Relaxed structures from a DFT study of these cases:
- an O vacancy with added NH near the interface of amorphous Al2O3 on amorphous In3GaZn2O8
- an O vacancy near the interface of amorphous Al2O3 on amorphous In3GaZn2O8

They can include metastable forms and reference structures, such as a clean host or a free molecule. Learned potentials proposed many of the starting structures, and made any amorphous part.

A periodic cell (Al52Ga10HIn30NO157Zn20), relaxed in r2SCAN:
271
Lattice="11 0 0 0 11 0 0 0 26.1985" pbc="T T T"
O 7.54 9.47 0.246
O 0.335 10.063 0.207
In 8.241 3.514 0.397
In 2.554 3.739 0.644
O 5.542 7.158 0.626
Zn 6.938 0.234 0.813
Zn 3.601 0.331 0.774
O 9.224 5.179 1.01
Ga 5.73 5.266 1.048
In 3.466 7.449 1.103
In 9.395 9.102 1.084
O 5.973 3.187 1.152
O 1.314 7.726 1.159
O 3.853 5.212 1.417
In 0.091 6.021 1.425
Zn 0.046 2.412 1.628
O 9.178 2.235 1.71
O 3.273 9.668 1.739
O 3.294 2.03 1.911
Zn 1.337 9.712 1.957
O 1.037 3.971 2.27
O 5.851 0.108 2.428
O 9.446 7.486 2.413
O 0.863 0.782 2.562
O 8.855 10.516 2.571
Zn 8.459 5.722 2.719
In 5.332 2.116 2.797
O 6.526 5.626 2.756
O 3.935 7.256 3.165
Zn 4.127 5.184 3.419
Ga 10.326 0.085 3.514
Ga 2.341 1.531 3.468
Zn 8.869 2.728 3.534
O 0.572 6.504 3.618
O 0.246 9.432 3.632
In 4.285 9.448 3.571
O 7.162 1.965 3.939
O 9.444 4.503 4.017
Ga 10.195 7.728 4.125
In 7.268 10.694 4.147
O 4.711 3.521 4.209
O 6.158 8.915 4.202
O 3.554 0.367 4.272
In 0.65 4.428 4.32
Zn 2.314 7.115 4.295
O 10.047 1.503 4.602
In 6.421 6.881 4.574
O 2.658 5.282 4.823
O 1.775 2.571 4.879
O 8.544 7.126 5.016
O 2.954 8.71 5.222
Zn 1.187 9.48 5.373
In 6.323 2.871 5.632
O 8.855 10.157 5.563
O 6.857 4.988 5.679
O 10.853 8.092 5.903
Zn 4.311 0.494 6.048
O 6.347 0.479 5.978
In 8.964 4.992 6.066
In 3.161 3.876 6.178
O 0.114 4.835 6.315
O 5.158 6.923 6.268
In 9.166 1.039 6.469
Zn 1.191 1.576 6.512
O 4.527 2.365 6.617
O 8.145 2.948 6.745
In 8.882 8.409 6.85
O 1.213 10.648 6.857
Zn 0.395 6.563 7.072
In 3.892 8.252 7.128
Zn 5.874 5.478 7.316
O 10.634 1.942 7.526
O 4.3 10.294 7.61
O 2.133 2.834 7.717
O 9.373 6.429 7.657
O 1.793 7.758 7.872
O 7.168 8.725 7.994
In 6.431 10.745 7.995
O 4.179 4.71 8.065
Ga 0.945 9.471 8.214
O 8.358 0.538 8.366
In 3.999 2.547 8.707
In 7.785 2.768 8.848
O 10.185 9.166 8.789
O 5.95 1.709 8.908
O 6.84 4.817 8.908
In 0.397 3.032 9.073
O 4.378 8.025 9.241
Zn 8.646 5.597 9.252
O 9.464 3.851 9.679
Zn 2.291 7.511 9.821
O 1.813 9.658 9.844
In 6.564 8.159 9.932
In 3.953 10.106 9.876
O 3.258 1.076 9.992
In 4.816 5.209 10.031
In 9.292 0.065 10.141
O 6.076 10.209 10.184
Ga 10.164 8.056 10.338
O 10.854 1.369 10.391
O 1.854 3.755 10.361
O 8.511 7.203 10.403
O 0.535 6.907 10.609
Zn 1.496 0.451 10.661
O 4.642 3.256 10.74
O 7.976 1.66 10.848
Zn 5.971 1.574 10.898
O 3.211 6.311 11.054
O 6.024 6.465 11.158
O 9.864 9.521 11.511
Ga 2.989 2.774 11.565
In 9.293 2.92 11.808
In 1.43 5.321 11.836
O 3.743 9.512 12.003
Zn 7.903 6.377 12.134
O 2.107 1.303 12.316
In 4.495 7.449 12.317
O 10.888 3.975 12.416
O 8.042 4.52 12.567
O 5.363 1.182 12.664
O 6.265 8.54 12.661
Zn 5.543 10.313 12.787
O 2.863 4.093 12.852
H 5.558 4.073 12.95
O 10.017 1.393 13.298
Ga 9.929 8.976 13.294
O 8.722 7.564 13.484
Ga 0.838 1.446 13.6
In 2.471 9.477 13.644
O 0.632 8.396 13.726
N 5.653 3.965 13.962
O 0.896 5.681 14.006
O 3.396 7.535 14.015
Al 10.97 4.226 14.139
Ga 5.889 2.083 14.163
Al 7.602 4.227 14.258
Zn 3.802 4.43 14.422
O 7.699 2.431 14.528
In 7.145 8.485 14.575
O 1.327 10.962 14.576
O 0.93 2.883 14.743
O 6.354 10.423 14.667
O 9.408 9.922 14.821
Al 0.751 7.105 14.941
O 9.455 4.508 15.014
In 9.14 1.074 15.213
O 7.298 5.712 15.345
O 3.062 9.395 15.726
O 5.242 1.58 15.893
O 4.028 5.784 15.937
O 10.21 7.264 15.858
Al 3.629 7.642 15.861
O 5.615 7.685 15.93
Al 8.982 5.976 15.955
O 1.904 6.901 16.228
Al 6.139 0.065 16.267
O 3.003 3.535 16.28
Al 9.76 8.965 16.313
Al 1.818 10.535 16.271
Al 5.764 5.861 16.359
Al 1.214 2.648 16.501
O 8.076 8.458 16.627
O 10.385 2.062 16.698
Al 2.366 5.211 16.705
O 7.818 0.393 16.791
O 2.057 1.156 16.885
Al 4.532 2.858 16.942
O 0.279 9.736 16.941
O 0.641 4.321 17.046
O 5.748 4.166 17.144
Al 9.766 3.577 17.403
O 5.486 9.86 17.386
O 8.884 5.163 17.528
Al 6.522 8.283 17.479
O 8.029 2.889 17.835
O 3.844 7.769 17.869
O 6.596 6.403 17.953
Al 7.249 4.466 18.092
O 2.579 10.274 18.226
Al 7.901 1.23 18.342
Al 4.078 9.424 18.343
O 4.204 2.046 18.45
O 2.534 5.318 18.459
Al 2.534 1.151 18.716
Al 0.82 9.637 18.679
O 1.42 2.589 18.821
Al 2.693 6.982 18.951
Al 1.088 4.389 19.085
O 6.454 0.62 19.171
O 10.184 3.507 19.192
O 1.309 8.018 19.168
O 6.794 8.559 19.239
O 10.132 9.112 19.276
O 9.31 0.9 19.37
O 0.016 5.773 19.448
Al 10.87 1.867 19.545
O 0.768 0.223 19.571
Al 7.183 6.826 19.681
O 7.469 4.765 19.855
Al 10.639 7.458 19.91
Al 5.063 1.573 19.968
Al 9.408 5.058 19.952
O 8.895 6.83 20.031
O 4.508 9.393 20.141
Al 6.356 10.019 20.285
Al 9.457 10.371 20.268
O 3.336 0.916 20.403
O 3.402 6.81 20.555
O 1.808 4.337 20.907
O 5.902 6.422 20.867
O 5.891 2.866 20.965
O 7.946 10.227 21.07
O 0.411 1.921 21.287
Al 6.109 4.668 21.313
Al 4.796 7.798 21.297
O 5.547 0.397 21.392
Al 0.925 0.208 21.475
Al 3.771 10.517 21.483
O 9.806 4.655 21.634
Al 2.914 5.522 21.647
O 0.121 7.45 21.626
O 2.056 9.848 21.554
O 10.383 10.42 21.749
O 6.135 8.813 21.975
Al 1.346 3.116 22.093
O 4.333 4.597 22.206
Al 6.478 1.71 22.3
Al 1.672 8.173 22.393
Al 0.08 5.774 22.527
O 3.594 8.284 22.591
O 8.142 2.296 22.69
Al 7.526 9.588 22.659
O 7.153 4.866 22.826
O 1.856 6.322 22.812
O 2.736 2.425 23.006
Al 8.788 4.096 22.975
O 0.61 4.061 23.339
O 3.956 10.927 23.299
O 0.989 0.43 23.444
Al 10.414 10.002 23.442
Al 4.114 3.418 23.514
O 8.942 8.904 23.48
O 7.007 0.092 23.577
O 5.559 2.403 23.687
O 9.789 5.895 23.776
Al 2.625 0.872 23.887
O 0.712 8.814 23.866
O 4.959 6.428 24.095
Al 6.511 5.759 24.237
Al 4.101 7.901 24.217
Al 8.501 1.488 24.258
Al 9.204 7.382 24.427
Al 5.384 10.796 24.353
O 9.801 0.321 24.578
O 9.31 3.361 24.602
O 7.509 7.111 24.848
O 5.344 9.093 24.823
Al 0.038 3.853 24.97
O 3.978 3.389 25.298
Al 0.505 0.607 25.366
O 2.776 8.041 25.352
O 2.326 0.624 25.565
Al 5.656 2.584 25.594
O 6.56 4.599 25.575
Al 0.983 8.404 25.627
O 7.431 1.781 25.657
O 5.161 0.761 25.83
O 10.225 7.768 25.806
Al 6.508 8.209 25.834
O 0.43 2.332 25.863
O 0.994 4.954 25.971

A periodic cell (Al52Ga10HIn30NO157Zn20, charge +1, net moment 1 μB), relaxed in r2SCAN:
271
Lattice="11 0 0 0 11 0 0 0 26.1985" pbc="T T T"
O 0.331 10.068 0.218
O 7.536 9.476 0.258
In 8.236 3.517 0.413
O 5.539 7.161 0.629
In 2.554 3.746 0.651
Zn 6.928 0.238 0.817
Zn 3.597 0.337 0.781
O 9.225 5.182 1.02
Ga 5.729 5.273 1.054
In 3.464 7.454 1.11
In 9.392 9.108 1.093
O 5.977 3.195 1.162
O 1.313 7.731 1.17
O 3.853 5.217 1.426
In 0.09 6.028 1.434
Zn 0.047 2.429 1.633
O 9.18 2.239 1.724
O 3.273 9.672 1.746
O 3.297 2.037 1.921
Zn 1.337 9.713 1.963
O 1.038 3.983 2.285
O 5.848 0.115 2.442
O 9.444 7.493 2.427
O 0.863 0.793 2.565
O 8.855 10.52 2.586
Zn 8.456 5.731 2.722
In 5.334 2.126 2.804
O 6.523 5.631 2.767
O 3.94 7.26 3.175
Zn 4.123 5.187 3.421
Ga 10.331 0.099 3.509
Ga 2.34 1.536 3.472
Zn 8.873 2.734 3.545
O 0.569 6.515 3.639
O 0.246 9.442 3.643
In 4.288 9.456 3.573
O 7.165 1.97 3.951
O 9.442 4.511 4.027
Ga 10.194 7.742 4.136
In 7.267 10.697 4.149
O 4.704 3.525 4.225
O 6.157 8.921 4.212
O 3.538 0.363 4.287
In 0.646 4.438 4.332
Zn 2.317 7.123 4.298
O 10.052 1.504 4.618
In 6.411 6.888 4.577
O 2.655 5.292 4.835
O 1.773 2.574 4.889
O 8.539 7.13 5.032
O 2.966 8.708 5.238
Zn 1.197 9.483 5.37
In 6.328 2.871 5.641
O 8.836 10.156 5.587
O 6.849 4.988 5.691
O 10.85 8.107 5.922
O 6.336 0.479 5.985
Zn 4.304 0.49 6.052
In 8.957 5.013 6.065
In 3.17 3.865 6.159
O 0.104 4.826 6.339
O 5.192 6.958 6.307
In 9.162 1.039 6.473
Zn 1.196 1.565 6.507
O 4.529 2.362 6.625
O 8.161 2.954 6.756
In 8.866 8.412 6.857
O 1.262 10.64 6.861
Zn 0.395 6.567 7.07
In 3.889 8.263 7.145
Zn 5.875 5.482 7.325
O 10.655 1.848 7.577
O 4.292 10.312 7.646
O 2.134 2.842 7.72
O 9.37 6.446 7.668
O 1.793 7.759 7.891
O 7.179 8.746 8.049
In 6.425 10.753 7.999
O 4.183 4.715 8.077
Ga 0.944 9.471 8.211
O 8.345 0.551 8.375
In 4.008 2.559 8.7
O 10.189 9.189 8.822
O 5.947 1.712 8.908
In 7.788 2.772 8.851
O 6.847 4.816 8.924
In 0.402 3.035 9.048
Zn 8.645 5.612 9.253
O 4.359 8.043 9.281
O 9.482 3.865 9.678
Zn 2.315 7.509 9.828
O 1.806 9.688 9.846
In 3.934 10.137 9.886
O 3.226 1.13 10.05
In 4.844 5.205 10.033
In 6.564 8.191 9.978
In 9.296 0.057 10.129
O 6.05 10.243 10.223
O 1.837 3.703 10.399
O 8.521 7.201 10.434
Ga 10.176 8.054 10.354
O 10.814 1.414 10.456
O 0.56 6.913 10.621
Zn 1.434 0.429 10.685
O 4.663 3.256 10.74
Zn 6 1.578 10.894
O 7.988 1.671 10.855
O 3.223 6.283 11.079
O 6.024 6.472 11.177
Ga 3.015 2.644 11.514
O 9.865 9.517 11.537
In 9.36 2.92 11.759
In 1.459 5.292 11.803
O 3.734 9.518 12.014
Zn 7.88 6.358 12.139
O 2.064 1.237 12.35
In 4.491 7.465 12.321
O 10.831 4.122 12.456
O 7.962 4.476 12.576
O 6.269 8.563 12.643
O 5.35 1.201 12.658
O 2.892 3.968 12.833
H 5.437 4.049 12.813
Zn 5.539 10.332 12.757
Ga 9.926 8.933 13.307
O 9.983 1.469 13.354
O 8.704 7.525 13.515
Ga 0.816 1.412 13.647
In 2.454 9.481 13.643
O 0.636 8.34 13.698
N 5.392 3.954 13.831
O 3.39 7.528 14.023
O 1.119 5.612 14.108
Ga 5.844 2.105 14.16
Al 0.045 4.249 14.181
Al 7.856 4.252 14.303
Zn 3.588 4.54 14.434
O 7.622 2.518 14.588
In 7.137 8.519 14.558
O 1.267 10.915 14.602
O 6.363 10.457 14.657
O 0.949 2.868 14.754
O 9.386 9.904 14.825
Al 0.812 7.09 14.948
O 9.515 4.616 14.998
In 9.098 1.081 15.233
O 7.268 5.636 15.326
O 3.079 9.41 15.711
O 10.266 7.263 15.84
O 5.21 1.597 15.88
O 4.011 5.781 15.924
Al 3.638 7.657 15.874
O 5.627 7.668 15.911
Al 8.941 6.086 15.991
Al 6.113 0.08 16.265
O 2.977 3.557 16.294
O 1.921 6.943 16.281
Al 9.789 8.946 16.308
Al 1.823 10.525 16.292
Al 5.748 5.841 16.358
Al 1.204 2.652 16.534
O 8.115 8.31 16.601
O 10.358 2.095 16.683
Al 2.321 5.229 16.74
O 7.802 0.39 16.792
O 2.049 1.154 16.884
Al 4.501 2.863 16.956
O 0.621 4.341 17.038
O 0.28 9.732 16.954
O 5.727 4.158 17.145
Al 9.765 3.601 17.432
O 5.496 9.843 17.363
O 8.863 5.172 17.508
Al 6.527 8.257 17.472
O 8.024 2.891 17.843
O 6.581 6.389 17.947
O 3.867 7.767 17.873
Al 7.235 4.464 18.096
O 2.587 10.264 18.213
Al 7.892 1.233 18.355
Al 4.095 9.424 18.351
O 4.19 2.037 18.454
O 2.526 5.323 18.482
Al 2.518 1.141 18.73
Al 0.824 9.635 18.694
O 1.405 2.599 18.795
Al 2.704 6.992 18.963
Al 1.089 4.396 19.13
O 6.442 0.613 19.163
O 10.176 3.513 19.209
O 1.314 8.018 19.18
O 6.802 8.556 19.223
O 10.136 9.115 19.284
O 9.313 0.895 19.364
O 0.005 5.775 19.456
O 0.786 0.235 19.562
Al 10.865 1.869 19.553
Al 7.179 6.822 19.688
O 7.469 4.771 19.856
Al 10.638 7.461 19.925
Al 5.056 1.57 19.978
Al 9.4 5.065 19.98
O 8.89 6.836 20.038
O 4.511 9.392 20.141
Al 6.354 10.01 20.294
Al 9.453 10.371 20.276
O 3.329 0.913 20.41
O 3.404 6.811 20.566
O 1.808 4.334 20.918
O 5.899 6.419 20.869
O 5.892 2.863 20.968
O 7.943 10.232 21.073
O 0.417 1.928 21.284
Al 6.101 4.665 21.327
Al 4.797 7.792 21.313
O 5.544 0.395 21.391
Al 0.931 0.215 21.486
Al 3.769 10.512 21.493
O 0.118 7.452 21.639
O 2.052 9.847 21.55
O 9.806 4.66 21.652
Al 2.914 5.524 21.66
O 10.385 10.429 21.749
O 6.141 8.812 21.965
Al 1.343 3.117 22.112
O 4.332 4.596 22.211
Al 6.479 1.704 22.311
Al 1.67 8.179 22.403
Al 0.078 5.78 22.549
O 3.595 8.299 22.596
O 8.142 2.301 22.698
Al 7.524 9.593 22.666
O 7.149 4.871 22.832
O 1.857 6.327 22.821
O 2.736 2.431 23.016
Al 8.783 4.101 22.989
O 3.954 10.932 23.305
O 0.992 0.439 23.441
O 0.61 4.069 23.352
Al 10.412 10.009 23.446
Al 4.114 3.42 23.524
O 8.942 8.911 23.484
O 6.998 0.096 23.576
O 5.559 2.405 23.694
O 9.785 5.899 23.793
Al 2.625 0.877 23.896
O 0.71 8.823 23.873
O 4.958 6.437 24.085
Al 6.508 5.767 24.244
Al 4.099 7.908 24.224
Al 8.511 1.507 24.271
Al 9.201 7.389 24.437
Al 5.381 10.803 24.361
O 9.805 0.329 24.582
O 9.309 3.363 24.613
O 5.343 9.099 24.828
O 7.506 7.119 24.855
Al 0.036 3.861 24.983
O 3.979 3.394 25.308
Al 0.503 0.611 25.378
O 2.773 8.045 25.359
O 2.322 0.624 25.572
Al 5.658 2.591 25.601
O 6.557 4.604 25.581
Al 0.98 8.41 25.636
O 7.431 1.786 25.666
O 5.16 0.767 25.84
O 10.223 7.774 25.816
Al 6.506 8.216 25.842
O 0.432 2.338 25.872
O 0.993 4.96 25.983

A periodic cell (Al52Ga10HIn30NO157Zn20, charge +1, net moment 1 μB), relaxed in r2SCAN:
271
Lattice="11 0 0 0 11 0 0 0 26.1985" pbc="T T T"
O 0.331 10.07 0.212
O 7.53 9.466 0.26
In 8.246 3.511 0.385
In 2.544 3.753 0.63
O 5.547 7.153 0.633
Zn 6.91 0.226 0.812
Zn 3.585 0.339 0.768
O 9.214 5.182 1.018
Ga 5.728 5.263 1.045
In 3.47 7.453 1.099
In 9.389 9.113 1.089
O 5.968 3.192 1.161
O 1.319 7.733 1.167
O 3.849 5.217 1.416
In 0.078 6.04 1.413
Zn 0.041 2.445 1.613
O 9.176 2.243 1.719
O 3.27 9.677 1.738
O 3.294 2.043 1.909
Zn 1.333 9.71 1.952
O 1.03 3.998 2.271
O 5.843 0.105 2.45
O 9.433 7.498 2.429
O 0.852 0.801 2.544
O 8.849 10.523 2.585
Zn 8.443 5.735 2.713
In 5.326 2.121 2.798
O 6.508 5.625 2.772
O 3.944 7.27 3.167
Ga 2.328 1.536 3.445
Zn 4.131 5.198 3.404
Ga 10.329 0.113 3.494
Zn 8.87 2.746 3.533
O 0.571 6.536 3.635
O 0.242 9.454 3.634
In 4.296 9.465 3.555
O 7.163 1.973 3.943
O 9.432 4.522 4.024
Ga 10.19 7.752 4.134
In 7.27 10.696 4.146
O 4.694 3.526 4.224
O 6.15 8.926 4.236
O 3.528 0.371 4.27
In 0.637 4.462 4.312
Zn 2.323 7.136 4.291
O 10.05 1.513 4.613
In 6.407 6.891 4.578
O 2.659 5.301 4.819
O 1.756 2.579 4.855
O 8.536 7.144 5.041
O 2.982 8.719 5.237
Zn 1.208 9.491 5.348
In 6.336 2.879 5.629
O 8.826 10.17 5.596
O 6.848 4.995 5.68
O 10.854 8.127 5.918
Zn 4.292 0.483 6.032
O 6.322 0.484 5.975
In 3.173 3.822 6.079
In 8.96 5.028 6.064
O 0.107 4.844 6.323
O 5.186 6.948 6.321
In 9.153 1.064 6.466
Zn 1.154 1.58 6.471
O 4.539 2.354 6.61
O 8.151 2.973 6.762
O 1.286 10.66 6.83
In 8.866 8.427 6.863
Zn 0.402 6.585 7.059
In 3.907 8.284 7.148
Zn 5.895 5.48 7.322
O 10.648 1.852 7.588
O 2.127 2.842 7.668
O 9.384 6.463 7.664
O 4.286 10.344 7.66
O 1.811 7.783 7.885
In 6.422 10.773 7.98
O 4.21 4.664 8.123
O 7.197 8.774 8.086
Ga 0.97 9.499 8.184
O 8.323 0.578 8.357
In 3.977 2.558 8.657
O 10.22 9.216 8.807
In 7.783 2.8 8.869
O 6.864 4.858 8.921
O 5.921 1.786 8.969
In 0.426 3.054 9.057
Zn 8.677 5.622 9.256
O 4.391 8.059 9.286
O 9.492 3.866 9.665
Zn 2.326 7.52 9.819
O 1.841 9.751 9.813
In 3.945 10.152 9.902
In 4.86 5.319 9.992
In 6.619 8.244 10.045
In 9.387 0.07 10.054
O 3.346 1.229 10.139
O 6.052 10.305 10.187
O 1.964 3.72 10.334
Ga 10.207 8.07 10.349
O 10.889 1.422 10.415
O 8.555 7.218 10.425
O 0.585 6.921 10.6
Zn 1.491 0.454 10.709
O 8.045 1.617 10.824
Zn 6.11 1.293 10.892
O 4.826 3.429 11.033
O 3.245 6.316 11.069
O 6.057 6.504 11.19
O 9.908 9.546 11.502
Ga 2.997 2.677 11.58
In 9.328 2.892 11.8
In 1.485 5.299 11.82
H 5.244 3.639 11.886
O 3.72 9.549 12.019
Zn 7.943 6.331 12.129
In 4.514 7.484 12.33
O 2.095 1.232 12.375
O 10.896 4.009 12.374
O 7.971 4.456 12.512
O 6.27 8.633 12.607
O 5.355 1.234 12.661
O 2.861 4.01 12.853
Zn 5.442 10.35 12.893
O 10.01 1.402 13.311
Ga 9.923 8.98 13.281
O 8.703 7.572 13.451
Ga 0.82 1.416 13.647
O 0.619 8.373 13.701
In 2.435 9.475 13.659
O 0.952 5.664 13.993
O 3.399 7.545 14.007
N 5.646 3.954 14.132
Al 10.99 4.228 14.108
Ga 5.902 2.058 14.205
Al 7.627 4.222 14.236
Zn 3.789 4.428 14.405
O 7.706 2.426 14.527
In 7.146 8.498 14.558
O 1.274 10.929 14.616
O 0.922 2.882 14.741
O 6.328 10.433 14.685
O 9.389 9.912 14.81
O 9.448 4.543 14.911
Al 0.75 7.089 14.924
In 9.136 1.065 15.231
O 7.293 5.717 15.31
O 3.06 9.395 15.721
O 10.202 7.255 15.826
O 5.228 1.561 15.918
O 4.02 5.785 15.924
Al 8.979 5.965 15.921
Al 3.625 7.641 15.864
O 5.615 7.685 15.909
O 1.896 6.903 16.218
Al 6.128 0.056 16.301
O 2.991 3.537 16.275
Al 5.763 5.858 16.338
Al 9.757 8.952 16.305
Al 1.814 10.521 16.303
Al 1.207 2.65 16.507
O 8.07 8.455 16.612
O 10.375 2.065 16.694
Al 2.354 5.212 16.702
O 7.813 0.383 16.799
O 2.049 1.155 16.887
Al 4.518 2.859 16.947
O 0.626 4.32 17.044
O 0.265 9.72 16.951
O 5.747 4.16 17.122
Al 9.761 3.56 17.438
O 5.476 9.839 17.393
O 8.874 5.136 17.477
Al 6.521 8.27 17.476
O 8.021 2.874 17.849
O 6.596 6.395 17.937
O 3.837 7.759 17.863
Al 7.245 4.458 18.081
O 2.569 10.262 18.215
Al 7.893 1.218 18.357
Al 4.069 9.41 18.354
O 4.191 2.051 18.457
O 2.526 5.313 18.455
Al 2.522 1.145 18.722
Al 0.807 9.625 18.691
O 1.405 2.585 18.82
Al 2.691 6.974 18.956
Al 1.089 4.385 19.097
O 6.44 0.605 19.169
O 10.171 3.497 19.214
O 1.305 8.006 19.173
O 6.793 8.546 19.236
O 10.127 9.101 19.291
O 9.307 0.888 19.377
O 0.006 5.76 19.456
O 0.769 0.217 19.573
Al 10.865 1.857 19.559
Al 7.18 6.814 19.678
O 7.468 4.761 19.845
Al 10.635 7.447 19.92
Al 5.053 1.563 19.969
Al 9.402 5.05 19.981
O 8.89 6.82 20.035
O 4.502 9.38 20.145
Al 6.35 10.002 20.291
Al 9.449 10.36 20.279
O 3.332 0.899 20.401
O 3.402 6.8 20.556
O 1.812 4.328 20.906
O 5.899 6.411 20.865
O 5.886 2.857 20.963
O 7.938 10.22 21.078
O 0.409 1.914 21.294
Al 6.099 4.66 21.314
Al 4.795 7.785 21.301
O 5.54 0.386 21.397
Al 0.919 0.2 21.482
Al 3.765 10.502 21.491
O 0.118 7.439 21.635
O 2.048 9.84 21.559
O 9.794 4.651 21.66
Al 2.913 5.515 21.65
O 10.376 10.415 21.756
O 6.133 8.802 21.975
Al 1.35 3.108 22.095
O 4.333 4.59 22.209
Al 6.465 1.702 22.296
Al 1.668 8.165 22.399
Al 0.083 5.768 22.548
O 3.593 8.283 22.59
O 8.133 2.271 22.689
Al 7.525 9.574 22.665
O 7.148 4.851 22.825
O 1.862 6.318 22.817
O 2.739 2.414 23.003
Al 8.765 4.048 22.968
O 0.622 4.058 23.338
O 3.949 10.918 23.308
O 0.981 0.423 23.451
Al 4.111 3.409 23.515
O 8.941 8.896 23.49
Al 10.413 9.996 23.45
O 7.01 0.081 23.591
O 5.556 2.391 23.691
O 9.831 5.896 23.82
Al 2.618 0.866 23.889
O 0.707 8.805 23.873
O 4.965 6.429 24.097
Al 6.514 5.753 24.235
Al 4.101 7.899 24.216
Al 8.469 1.446 24.258
Al 9.213 7.378 24.443
Al 5.378 10.792 24.359
O 9.792 0.312 24.586
O 9.298 3.361 24.598
O 5.345 9.088 24.826
O 7.515 7.101 24.854
Al 0.021 3.879 24.959
O 3.976 3.39 25.299
Al 0.493 0.62 25.368
O 2.778 8.044 25.355
O 2.313 0.639 25.569
Al 5.653 2.587 25.597
O 6.556 4.589 25.574
Al 0.984 8.408 25.632
O 7.422 1.775 25.667
O 5.157 0.758 25.839
O 10.225 7.77 25.831
Al 6.51 8.201 25.833
O 0.419 2.351 25.857
O 0.986 4.968 25.97
